Relaxed surfaces of Ta3Mo4Ti2 (I4/mmm)

Miller indices refer to the conventional cell with roughly a = 3.2 Å, c = 28.9 Å. A slab's termination, or an adsorbate's site, needn't be the most stable one. Unless it was free, the lattice is the bulk crystal's, which may come from another functional.

A (110) slab (16 Mo, 12 Ta and 8 Ti atoms), relaxed in r2SCAN:
36
Lattice="4.5454 0 0 -2.2727 14.32 0 0 0 21.7181" pbc="T T F"
Mo 2.274 1.575 7.507
Mo 2.272 4.775 7.484
Ta 0 6.254 7.518
Ta 2.273 8.066 7.518
Mo 0 9.545 7.484
Mo -0.002 12.745 7.507
Ta 0 0 7.557
Ti -0.002 3.149 7.607
Ti 2.275 11.171 7.607
Ta 2.273 0 9.729
Mo 0 1.582 9.721
Ti 2.272 3.166 9.738
Mo -0.001 4.756 9.706
Ta 2.273 6.272 9.712
Ta 0 8.048 9.712
Mo 2.273 9.564 9.706
Ti 0.001 11.154 9.738
Mo 2.273 12.738 9.721
Ta 0 0 11.99
Mo 2.273 1.582 11.997
Ti -0.001 3.166 11.98
Mo 2.272 4.756 12.012
Ta 0 6.272 12.007
Ta 2.273 8.048 12.007
Mo 0.001 9.564 12.012
Ti 2.273 11.154 11.98
Mo 0 12.738 11.997
Ti 2.271 3.149 14.111
Ti 0.002 11.171 14.111
Ta 2.273 0 14.161
Mo 0.002 1.575 14.211
Mo 0 4.775 14.234
Ta 2.273 6.254 14.2
Ta 0 8.066 14.2
Mo 2.273 9.545 14.234
Mo 2.271 12.745 14.211

A (110) slab with O added as an adsorbate (32 Mo, 1 O, 24 Ta and 16 Ti atoms), relaxed in r2SCAN with the first 36 atoms held:
73
Lattice="9.0908 0 0 -2.2727 14.32 0 0 0 21.7181" pbc="T T F"
Mo 2.272 4.775 6.234
Mo 6.818 4.775 6.234
Mo 0 9.545 6.234
Mo 4.546 9.545 6.234
Ta 0 0 6.307
Ta 4.545 0 6.307
Mo 2.274 1.575 6.257
Mo 6.82 1.575 6.257
Ta 0 6.254 6.268
Ta 4.545 6.254 6.268
Ta 2.273 8.066 6.268
Ta 6.818 8.066 6.268
Mo -0.002 12.745 6.257
Mo 4.544 12.745 6.257
Ti -0.002 3.149 6.357
Ti 4.543 3.149 6.357
Ti 2.275 11.171 6.357
Ti 6.82 11.171 6.357
Ta 2.273 0 8.479
Ta 6.818 0 8.479
Mo 0 1.582 8.471
Mo 4.545 1.582 8.471
Ti 2.272 3.166 8.488
Ti 6.817 3.166 8.488
Mo -0.001 4.756 8.456
Mo 4.545 4.756 8.456
Ta 2.273 6.272 8.462
Ta 6.818 6.272 8.462
Ta 0 8.048 8.462
Ta 4.545 8.048 8.462
Mo 2.273 9.564 8.456
Mo 6.819 9.564 8.456
Ti 0.001 11.154 8.488
Ti 4.546 11.154 8.488
Mo 2.273 12.738 8.471
Mo 6.818 12.738 8.471
Ta 4.55 0.007 10.729
Mo 2.276 1.583 10.742
Mo 6.825 1.586 10.735
Ti 0.003 3.161 10.723
Ti 4.551 3.161 10.737
Ta 0.001 6.269 10.744
Ta 2.262 8.048 10.749
Ta 6.817 8.048 10.75
Ti 2.25 11.156 10.733
Ti 6.816 11.154 10.733
Ta 6.814 14.317 10.731
Mo 2.276 4.756 10.76
Mo 6.821 4.756 10.754
Ta 4.545 6.277 10.752
Mo -0.018 9.563 10.772
Mo 4.534 9.563 10.776
Mo -0.004 12.733 10.77
Mo 4.538 12.738 10.755
Ti 4.608 11.178 12.849
Ta 2.257 0.003 12.87
Ta 6.843 0.007 12.926
Mo 4.563 1.533 12.947
Ti 2.282 3.148 12.857
Ti 6.831 3.142 12.853
Ta 6.817 6.24 12.935
Ta 2.281 6.275 12.935
Ta -0.005 8.045 12.916
Mo -0.02 1.594 12.953
Mo 0.011 4.774 12.972
Mo 4.545 4.786 12.969
Ta 4.554 8.065 12.962
Mo 6.782 9.528 13.005
Mo 2.208 9.58 13.041
Ti -0.144 11.133 13.023
Mo 2.223 12.718 13.01
Mo 6.771 12.754 12.981
O 1.55 11.198 14.078

A (110) slab with O added as an adsorbate (32 Mo, 1 O, 24 Ta and 16 Ti atoms), relaxed in r2SCAN with the first 36 atoms held:
73
Lattice="9.0908 0 0 -2.2727 14.32 0 0 0 21.7181" pbc="T T F"
Mo 2.272 4.775 6.234
Mo 6.818 4.775 6.234
Mo 0 9.545 6.234
Mo 4.546 9.545 6.234
Ta 0 0 6.307
Ta 4.545 0 6.307
Mo 2.274 1.575 6.257
Mo 6.82 1.575 6.257
Ta 0 6.254 6.268
Ta 4.545 6.254 6.268
Ta 2.273 8.066 6.268
Ta 6.818 8.066 6.268
Mo -0.002 12.745 6.257
Mo 4.544 12.745 6.257
Ti -0.002 3.149 6.357
Ti 4.543 3.149 6.357
Ti 2.275 11.171 6.357
Ti 6.82 11.171 6.357
Ta 2.273 0 8.479
Ta 6.818 0 8.479
Mo 0 1.582 8.471
Mo 4.545 1.582 8.471
Ti 2.272 3.166 8.488
Ti 6.817 3.166 8.488
Mo -0.001 4.756 8.456
Mo 4.545 4.756 8.456
Ta 2.273 6.272 8.462
Ta 6.818 6.272 8.462
Ta 0 8.048 8.462
Ta 4.545 8.048 8.462
Mo 2.273 9.564 8.456
Mo 6.819 9.564 8.456
Ti 0.001 11.154 8.488
Ti 4.546 11.154 8.488
Mo 2.273 12.738 8.471
Mo 6.818 12.738 8.471
Ta 4.543 0.01 10.734
Ta 9.089 0 10.735
Mo 2.272 1.583 10.746
Mo 6.811 1.582 10.744
Ti -0.012 3.161 10.739
Ti 4.543 3.17 10.737
Ti 2.28 11.156 10.728
Ti 6.823 11.158 10.725
Mo 0.004 12.741 10.746
Mo 4.547 12.74 10.741
Mo 2.271 4.763 10.774
Mo 6.811 4.755 10.759
Ta -0.004 6.265 10.76
Ta 4.546 6.276 10.763
Ta 2.278 8.059 10.751
Ta 6.817 8.051 10.754
Mo 0.006 9.567 10.753
Mo 4.549 9.571 10.752
Ta 2.279 0.017 12.903
Mo -0.023 1.545 12.933
Ti 6.803 3.169 12.873
Ta -0.013 8.061 12.915
Ta 4.569 8.084 12.94
Ti 0.015 11.167 12.85
Ti 4.546 11.177 12.854
Ta 4.53 14.311 12.913
Mo 4.549 1.569 12.97
Ti 2.237 3.176 12.971
Mo -0.085 4.757 12.993
Mo 4.622 4.771 12.982
Ta 2.267 6.253 12.996
Ta 6.794 6.255 12.981
Mo 2.286 9.541 12.978
Mo 6.822 9.585 12.962
Mo 2.274 12.774 12.95
Mo 6.816 12.753 12.958
O 1.85 4.681 14.11

A (110) slab with O added as an adsorbate (32 Mo, 1 O, 24 Ta and 16 Ti atoms), relaxed in r2SCAN with the first 36 atoms held:
73
Lattice="9.0908 0 0 -2.2727 14.32 0 0 0 21.7181" pbc="T T F"
Mo 2.272 4.775 6.234
Mo 6.818 4.775 6.234
Mo 0 9.545 6.234
Mo 4.546 9.545 6.234
Ta 0 0 6.307
Ta 4.545 0 6.307
Mo 2.274 1.575 6.257
Mo 6.82 1.575 6.257
Ta 0 6.254 6.268
Ta 4.545 6.254 6.268
Ta 2.273 8.066 6.268
Ta 6.818 8.066 6.268
Mo -0.002 12.745 6.257
Mo 4.544 12.745 6.257
Ti -0.002 3.149 6.357
Ti 4.543 3.149 6.357
Ti 2.275 11.171 6.357
Ti 6.82 11.171 6.357
Ta 2.273 0 8.479
Ta 6.818 0 8.479
Mo 0 1.582 8.471
Mo 4.545 1.582 8.471
Ti 2.272 3.166 8.488
Ti 6.817 3.166 8.488
Mo -0.001 4.756 8.456
Mo 4.545 4.756 8.456
Ta 2.273 6.272 8.462
Ta 6.818 6.272 8.462
Ta 0 8.048 8.462
Ta 4.545 8.048 8.462
Mo 2.273 9.564 8.456
Mo 6.819 9.564 8.456
Ti 0.001 11.154 8.488
Ti 4.546 11.154 8.488
Mo 2.273 12.738 8.471
Mo 6.818 12.738 8.471
Ta 0.002 0.001 10.748
Ti -0.001 3.171 10.734
Ti 4.551 3.172 10.743
Ti 2.271 11.161 10.723
Ti 6.813 11.156 10.717
Mo -0.004 12.722 10.721
Mo 4.549 12.744 10.742
Ta 4.543 0.004 10.753
Mo 2.267 1.59 10.752
Mo 6.817 1.586 10.75
Mo 2.275 4.768 10.754
Mo 6.824 4.763 10.76
Ta 0.004 6.272 10.752
Ta 4.544 6.276 10.753
Ta 6.819 8.05 10.753
Ta 2.271 8.052 10.753
Mo -0.003 9.565 10.756
Mo 4.542 9.569 10.757
Ti -0.016 11.18 12.847
Ti 4.545 11.167 12.845
Ta 6.839 0.034 12.933
Ti 6.838 3.144 12.887
Ta 2.273 6.26 12.943
Ta 6.824 6.27 12.937
Ta 0.004 8.064 12.941
Ta 4.544 8.073 12.943
Mo 2.287 12.751 12.928
Ta 2.265 0.009 12.958
Mo -0.062 1.592 12.96
Mo 4.597 1.581 12.973
Ti 2.289 3.146 12.954
Mo 0.002 4.795 12.993
Mo 4.558 4.796 12.972
Mo 2.269 9.567 12.975
Mo 6.815 9.552 12.98
Mo 6.802 12.739 12.954
O 2.651 1.623 14.065

A (109) slab (16 Mo, 12 Ta and 8 Ti atoms), relaxed in r2SCAN:
36
Lattice="3.2141 0 0 -1.607 20.3532 0 0 0 21.8256" pbc="T T F"
Ta 0 4.379 7.511
Mo 1.608 2.302 7.59
Ta 1.607 6.856 7.586
Mo 0 8.972 7.569
Mo -0.001 13.535 7.589
Ta 1.607 15.764 7.617
Mo 0 17.928 7.583
Ti 1.608 11.216 7.672
Ti 1.607 20.121 7.7
Ta 0 2.152 9.701
Mo 0 6.77 9.737
Ta 1.607 4.528 9.834
Ti 1.606 8.973 9.785
Mo 0 11.23 9.76
Ta 1.607 13.501 9.788
Mo 0 15.747 9.791
Ti 1.607 17.953 9.815
Mo 0 20.201 9.765
Ti 1.607 6.765 12.011
Mo 0 8.971 12.035
Ta 1.607 11.218 12.038
Ti 1.608 15.746 12.04
Ta 1.607 20.19 11.992
Ta 1.607 2.213 12.124
Mo 0 4.518 12.061
Mo 0 13.488 12.066
Mo 0 17.948 12.088
Ti 1.607 4.597 14.126
Mo -0.001 2.064 14.236
Mo 0 6.79 14.243
Ta 1.607 8.954 14.208
Mo 0.001 11.184 14.237
Ti 1.607 13.502 14.154
Ta 1.607 17.862 14.24
Mo 0 15.747 14.256
Ta 0 20.34 14.314

A (109) slab with O added as an adsorbate (32 Mo, 1 O, 24 Ta and 16 Ti atoms), relaxed in r2SCAN with the first 36 atoms held:
73
Lattice="6.4282 0 0 -1.607 20.3532 0 0 0 21.8256" pbc="T T F"
Mo 1.608 2.302 6.34
Mo 4.822 2.302 6.34
Ta 0 4.379 6.261
Ta 3.214 4.379 6.261
Ta 1.607 6.856 6.336
Ta 4.821 6.856 6.336
Mo 0 8.972 6.319
Mo 3.214 8.972 6.319
Mo -0.001 13.535 6.339
Mo 3.214 13.535 6.339
Mo 0 17.928 6.333
Mo 3.214 17.928 6.333
Ti 1.608 11.216 6.422
Ti 4.822 11.216 6.422
Ta 1.607 15.764 6.367
Ta 4.821 15.764 6.367
Ti 1.607 20.121 6.45
Ti 4.821 20.121 6.45
Ta 0 2.152 8.451
Ta 3.214 2.152 8.451
Mo 0 6.77 8.487
Mo 3.214 6.77 8.487
Ti 1.606 8.973 8.535
Ti 4.821 8.973 8.535
Mo 0 11.23 8.51
Mo 3.214 11.23 8.51
Ta 1.607 13.501 8.538
Ta 4.821 13.501 8.538
Mo 0 15.747 8.541
Mo 3.214 15.747 8.541
Mo 0 20.201 8.515
Mo 3.214 20.201 8.515
Ta 1.607 4.528 8.584
Ta 4.821 4.528 8.584
Ti 1.607 17.953 8.565
Ti 4.821 17.953 8.565
Ta 1.608 20.201 10.747
Ta 4.821 20.197 10.743
Mo -0.001 4.534 10.797
Mo 3.213 4.522 10.809
Ti 1.607 6.784 10.752
Ti 4.819 6.784 10.751
Mo -0.001 8.979 10.782
Mo 3.214 8.983 10.781
Ta 1.606 11.218 10.783
Ta 4.822 11.219 10.784
Mo 0.002 13.481 10.807
Mo 3.213 13.481 10.808
Ti 1.609 15.713 10.791
Ti 4.822 15.714 10.775
Ta 1.59 2.228 10.884
Ta 4.837 2.229 10.884
Mo 0.004 17.936 10.862
Mo 3.213 17.936 10.862
Mo 3.213 2.214 12.892
Ti 1.592 4.621 12.877
Ti 4.831 4.624 12.877
Ti 1.605 13.463 12.935
Ti 4.823 13.479 12.93
Ta 4.822 17.812 12.916
Mo -0.001 2.16 13.042
Mo -0.001 6.809 12.999
Mo 3.212 6.81 12.989
Ta 1.609 8.964 12.966
Ta 4.818 8.964 12.965
Mo -0.003 11.187 13.006
Mo 3.216 11.182 13.002
Mo -0.005 15.642 13.026
Mo 3.222 15.642 13.029
Ta 1.609 17.746 13.046
Ta 0.04 20.313 13.1
Ta 3.175 20.312 13.099
O 1.607 19.531 14.171

A (109) slab with O added as an adsorbate (32 Mo, 1 O, 24 Ta and 16 Ti atoms), relaxed in r2SCAN with the first 36 atoms held:
73
Lattice="6.4282 0 0 -1.607 20.3532 0 0 0 21.8256" pbc="T T F"
Mo 1.608 2.302 6.34
Mo 4.822 2.302 6.34
Ta 0 4.379 6.261
Ta 3.214 4.379 6.261
Ta 1.607 6.856 6.336
Ta 4.821 6.856 6.336
Mo 0 8.972 6.319
Mo 3.214 8.972 6.319
Mo -0.001 13.535 6.339
Mo 3.214 13.535 6.339
Mo 0 17.928 6.333
Mo 3.214 17.928 6.333
Ti 1.608 11.216 6.422
Ti 4.822 11.216 6.422
Ta 1.607 15.764 6.367
Ta 4.821 15.764 6.367
Ti 1.607 20.121 6.45
Ti 4.821 20.121 6.45
Ta 0 2.152 8.451
Ta 3.214 2.152 8.451
Mo 0 6.77 8.487
Mo 3.214 6.77 8.487
Ti 1.606 8.973 8.535
Ti 4.821 8.973 8.535
Mo 0 11.23 8.51
Mo 3.214 11.23 8.51
Ta 1.607 13.501 8.538
Ta 4.821 13.501 8.538
Mo 0 15.747 8.541
Mo 3.214 15.747 8.541
Mo 0 20.201 8.515
Mo 3.214 20.201 8.515
Ta 1.607 4.528 8.584
Ta 4.821 4.528 8.584
Ti 1.607 17.953 8.565
Ti 4.821 17.953 8.565
Ta 1.606 20.196 10.736
Ta 4.822 20.197 10.736
Mo -0.001 4.518 10.807
Mo 3.214 4.515 10.807
Ti 1.606 6.76 10.751
Ti 4.822 6.76 10.75
Mo 0 8.969 10.785
Mo 3.214 8.956 10.782
Ta 1.609 11.214 10.797
Ta 4.819 11.214 10.797
Mo 0 13.496 10.788
Mo 3.214 13.49 10.801
Ti 4.815 15.75 10.806
Ti 1.614 15.75 10.805
Mo 0 17.956 10.833
Mo 3.214 17.956 10.835
Ta 1.607 2.216 10.868
Ta 4.82 2.216 10.868
Ti 1.609 4.591 12.877
Ti 4.817 4.592 12.876
Mo 3.214 11.144 12.938
Mo -0.001 2.076 12.98
Mo 3.215 2.068 12.984
Mo 0.001 6.775 12.995
Mo 3.213 6.775 12.995
Ta 1.6 8.923 12.969
Ta 4.83 8.921 12.968
Mo 0.001 11.158 13.024
Ti 1.558 13.484 12.972
Ti 4.871 13.486 12.972
Mo 0 15.806 13.02
Mo 3.214 15.806 13.033
Ta 1.596 17.887 13.003
Ta 4.832 17.884 13.005
Ta 4.823 0.003 13.062
Ta -0.002 20.351 13.062
O 0 13.104 14.024
